Relaxed structures: Nb8Ag

Biaxial strain was applied to Nb8Ag in the (001) plane. Positive strain is tensile. The atoms and the rest of the lattice relaxed, so that the only stress is the imposed one.

Nb8Ag (I4/mmm), -1% biaxial strain in the (001) plane, relaxed in r2SCAN:
{"group": "I4/mmm", "cell": {"a": 9.673, "c": 3.429}, "sites": [["Ag", "2a", 0, 0, 0], ["Nb", "8h", 0.1693, 0.1693, 0.5], ["Nb", "8i", 0, 0.3316, 0]]}

Nb8Ag (I4/mmm), -1% biaxial strain in the (001) plane, relaxed in PBEsol:
{"group": "I4/mmm", "cell": {"a": 9.59, "c": 3.393}, "sites": [["Ag", "2a", 0, 0, 0], ["Nb", "8h", 0.169, 0.169, 0.5], ["Nb", "8i", 0, 0.3316, 0]]}

Nb8Ag (I4/mmm), -1% biaxial strain in the (001) plane, relaxed in HSE06:
{"group": "I4/mmm", "cell": {"a": 9.644, "c": 3.42}, "sites": [["Ag", "2a", 0, 0, 0], ["Nb", "8h", 0.1699, 0.1699, 0.5], ["Nb", "8i", 0, 0.3316, 0]]}

Nb8Ag (I4/mmm), -0.5% biaxial strain in the (001) plane, relaxed in r2SCAN:
{"group": "I4/mmm", "cell": {"a": 9.721, "c": 3.411}, "sites": [["Ag", "2a", 0, 0, 0], ["Nb", "8h", 0.1695, 0.1695, 0.5], ["Nb", "8i", 0, 0.3318, 0]]}

Nb8Ag (I4/mmm), -0.5% biaxial strain in the (001) plane, relaxed in PBEsol:
{"group": "I4/mmm", "cell": {"a": 9.639, "c": 3.375}, "sites": [["Ag", "2a", 0, 0, 0], ["Nb", "8h", 0.1692, 0.1692, 0.5], ["Nb", "8i", 0, 0.3318, 0]]}

Nb8Ag (I4/mmm), -0.5% biaxial strain in the (001) plane, relaxed in HSE06:
{"group": "I4/mmm", "cell": {"a": 9.692, "c": 3.401}, "sites": [["Ag", "2a", 0, 0, 0], ["Nb", "8h", 0.1701, 0.1701, 0.5], ["Nb", "8i", 0, 0.3318, 0]]}

Nb8Ag (I4/mmm), +0.5% biaxial strain in the (001) plane, relaxed in r2SCAN:
{"group": "I4/mmm", "cell": {"a": 9.819, "c": 3.374}, "sites": [["Ag", "2a", 0, 0, 0], ["Nb", "8h", 0.1699, 0.1699, 0.5], ["Nb", "8i", 0, 0.3321, 0]]}

Nb8Ag (I4/mmm), +0.5% biaxial strain in the (001) plane, relaxed in PBEsol:
{"group": "I4/mmm", "cell": {"a": 9.736, "c": 3.339}, "sites": [["Ag", "2a", 0, 0, 0], ["Nb", "8h", 0.1696, 0.1696, 0.5], ["Nb", "8i", 0, 0.3321, 0]]}

Nb8Ag (I4/mmm), +0.5% biaxial strain in the (001) plane, relaxed in HSE06:
{"group": "I4/mmm", "cell": {"a": 9.79, "c": 3.365}, "sites": [["Ag", "2a", 0, 0, 0], ["Nb", "8h", 0.1706, 0.1706, 0.5], ["Nb", "8i", 0, 0.3321, 0]]}

Nb8Ag (I4/mmm), +1% biaxial strain in the (001) plane, relaxed in r2SCAN:
{"group": "I4/mmm", "cell": {"a": 9.868, "c": 3.356}, "sites": [["Ag", "2a", 0, 0, 0], ["Nb", "8h", 0.1701, 0.1701, 0.5], ["Nb", "8i", 0, 0.3322, 0]]}

Nb8Ag (I4/mmm), +1% biaxial strain in the (001) plane, relaxed in PBEsol:
{"group": "I4/mmm", "cell": {"a": 9.784, "c": 3.321}, "sites": [["Ag", "2a", 0, 0, 0], ["Nb", "8h", 0.1697, 0.1697, 0.5], ["Nb", "8i", 0, 0.3322, 0]]}

Nb8Ag (I4/mmm), +1% biaxial strain in the (001) plane, relaxed in HSE06:
{"group": "I4/mmm", "cell": {"a": 9.839, "c": 3.346}, "sites": [["Ag", "2a", 0, 0, 0], ["Nb", "8h", 0.1708, 0.1708, 0.5], ["Nb", "8i", 0, 0.3322, 0]]}

Nb8Ag (I4/mmm), +1% biaxial strain in the (001) plane, other dimensions held, relaxed in r2SCAN:
{"group": "I4/mmm", "cell": {"a": 9.868, "c": 3.392}, "sites": [["Ag", "2a", 0, 0, 0], ["Nb", "8h", 0.1702, 0.1702, 0.5], ["Nb", "8i", 0, 0.3322, 0]]}

Nb8Ag (I4/mmm), +1% biaxial strain in the (001) plane, other dimensions held, relaxed in PBEsol:
{"group": "I4/mmm", "cell": {"a": 9.784, "c": 3.357}, "sites": [["Ag", "2a", 0, 0, 0], ["Nb", "8h", 0.1698, 0.1698, 0.5], ["Nb", "8i", 0, 0.3322, 0]]}

Nb8Ag (I4/mmm), +1% biaxial strain in the (001) plane, other dimensions held, relaxed in HSE06:
{"group": "I4/mmm", "cell": {"a": 9.839, "c": 3.382}, "sites": [["Ag", "2a", 0, 0, 0], ["Nb", "8h", 0.1709, 0.1709, 0.5], ["Nb", "8i", 0, 0.3323, 0]]}
